Crystal record: BaAu2SnSeS3 (P1)

BaAu2SnSeS3 was derived from BaAu2SnS4 (I222; itself a constructed crystal) by replacing 25% of the S by Se in an ordered pattern.

Method
Structure relaxed by HSE06 in our DFT code. Also run on that structure: G0W0@r2SCAN (VASP). Relaxed separately: r2SCAN (our DFT code).

Computing times, on virtual CPUs of a shared AMD EPYC server
Method | k-points | One run
HSE06 (our DFT code) | 5×5×5 | 1.8 min on 4 CPUs
r2SCAN (our DFT code) | 5×5×5 | 2.9 min on 1 CPU
mBJ (VASP) | 5×5×5 | not given
mTASK (VASP) | 5×5×5 | not given
DD-RSH-CAM (VASP) | 3×3×3 | not given
G0W0@r2SCAN (VASP) | 2×2×2 | not given
evGW0@r2SCAN (VASP) | 2×2×2 | not given
One run is the wall time to compute the 8-atom cell from scratch, at fixed geometry with those k-points, plus any analysis of its bands, orbitals and charges, which differs between methods. One run of DD-RSH-CAM (VASP) leaves out the run for its permittivity.

The G0W0@r2SCAN gap is rough, as its basis and k-mesh aren't fully converged. The formation energy's elemental references include the S8 molecule.

Structure
The crystal is triclinic (P1). Its primitive cell in extended XYZ format, in Å:
8
Lattice="-3.277 4.1001 4.0909 3.3365 -4.1253 4.1628 3.2785 4.1267 -4.1157" pbc="T T T"
Se 1.454 1.422 2.638
S 1.948 2.727 -1.447
S 1.417 -1.356 5.609
S 1.889 5.443 1.485
Sn 3.285 4.1 0.035
Ba 3.29 4.12 4.118
Au -0.022 4.112 1.483
Au 3.399 -0.048 2.641

Properties
Band gap (eV): HSE06 gives 1.84, G0W0@r2SCAN gives 2.07, r2SCAN gives 1.19
Formation energy (eV/atom): HSE06 gives −0.836, r2SCAN gives −0.882
Volume per atom (Å³): HSE06 gives 28.07, r2SCAN gives 27.59
Harmonic-mean electron mass (m_e): HSE06 gives 0.381, r2SCAN gives 0.408

In HSE06 the gap is indirect. The self-consistent evGW0@r2SCAN in the program VASP gives a band gap of 2.20 eV. mBJ in the program VASP disagrees on the harmonic-mean electron mass, giving 0.620 m_e. PBEsol in our DFT code disagrees on the band gap, giving 0.61 eV.

Stability
At 0 K, the machine-learned potential PET-OMat-S finds no imaginary vibration in a supercell of 64 atoms. Its HSE06 energy of mixing from BaAu2SnS4 and BaAu2SnSe4 in the I222 structure is +3 meV/atom.